Relaxed crystal structures

CuAu5Si (P4/mmm), relaxed in r2SCAN:
{"group": "P4/mmm", "cell": {"a": 4.146, "c": 6.885}, "sites": [["Cu", "1a", 0, 0, 0], ["Au", "1c", 0.5, 0.5, 0], ["Au", "4i", 0, 0.5, 0.2833], ["Si", "1d", 0.5, 0.5, 0.5]]}

Cu3Ag4 (I4/mmm), relaxed in r2SCAN:
{"group": "I4/mmm", "cell": {"a": 2.871, "c": 25.187}, "sites": [["Cu", "2a", 0, 0, 0], ["Cu", "4e", 0, 0, 0.4447], ["Ag", "4e", 0, 0, 0.1254], ["Ag", "4e", 0, 0, 0.2916]]}

Cu3Ag4 (R-3m), relaxed in r2SCAN:
{"group": "R-3m", "cell": {"a": 2.79, "c": 46.693}, "sites": [["Cu", "3a", 0, 0, 0], ["Cu", "6c", 0, 0, 0.2925], ["Ag", "6c", 0, 0, 0.4209], ["Ag", "6c", 0, 0, 0.1404]]}
